Relaxed point defects in SrKSiTe3 (C2/m)

Each is one defect in a periodic cell, named by the atoms that it adds and removes. Nearby atoms may have rearranged, and its site needn't be the most stable one. Unless it was free, the lattice is the bulk crystal's, which may come from another functional.

Te in place of one Si atom (K8Si7Sr8Te25, charge -3, atomic moments summing to 0.6 μB), loosely relaxed in r2SCAN:
48
Lattice="-6.5564 -6.7271 8.8936 -6.5564 6.7271 8.8936 -9.1944 -6.7271 -8.735" pbc="T T T"
K -10.412 -4.563 -4.615
Te -12.958 -8.808 -1.945
Te -9.412 -6.726 -1.932
Te -12.966 -4.648 -1.943
Te -9.204 -2.057 -1.815
Si -11.809 -6.727 -1.132
Sr -7.933 -4.465 0.059
Sr -3.91 -2.226 0.068
Sr -12.022 -2.121 0.212
Si -11.83 -6.725 1.225
Si -7.909 0.003 1.339
Te -2.388 0.015 1.651
Te -10.551 -8.746 2.014
Te -14.226 -6.736 2.018
Te -10.553 -4.697 2.002
Te -14.412 -10.493 2.139
Te -6.698 -2.096 2.059
Te -14.31 -0.031 2.083
Te -14.409 -3.009 2.161
Te -10.279 0.005 2.198
K -16.962 -2.145 4.268
K -5.252 -4.411 4.508
K -9.269 -2.532 4.496
K -9.256 2.552 4.511
K -13.071 -8.919 4.668
K -13.037 -4.558 4.68
Te -8.283 -0.001 6.712
Te -7.827 -4.66 6.975
Te -11.842 -2.061 6.955
Te -11.829 2.079 6.96
Te -7.794 4.66 7.013
Te -20.042 -6.709 7.051
Te -12.135 -6.744 7.103
Te -15.739 -4.666 7.076
Si -10.61 0.004 7.697
Si -14.542 -6.73 7.879
Si -6.679 -6.715 8.337
Sr -6.623 -2.165 8.627
Sr -6.62 2.139 8.639
Sr -10.481 -4.497 8.942
Sr -14.489 -2.254 8.959
Sr -18.552 -4.588 9.098
Si -10.522 0.002 10.052
Te -9.261 -2.027 10.803
Te -9.255 2.023 10.815
Te -12.908 0.004 10.892
Te -13.252 -4.627 10.954
K -11.793 -2.296 13.412
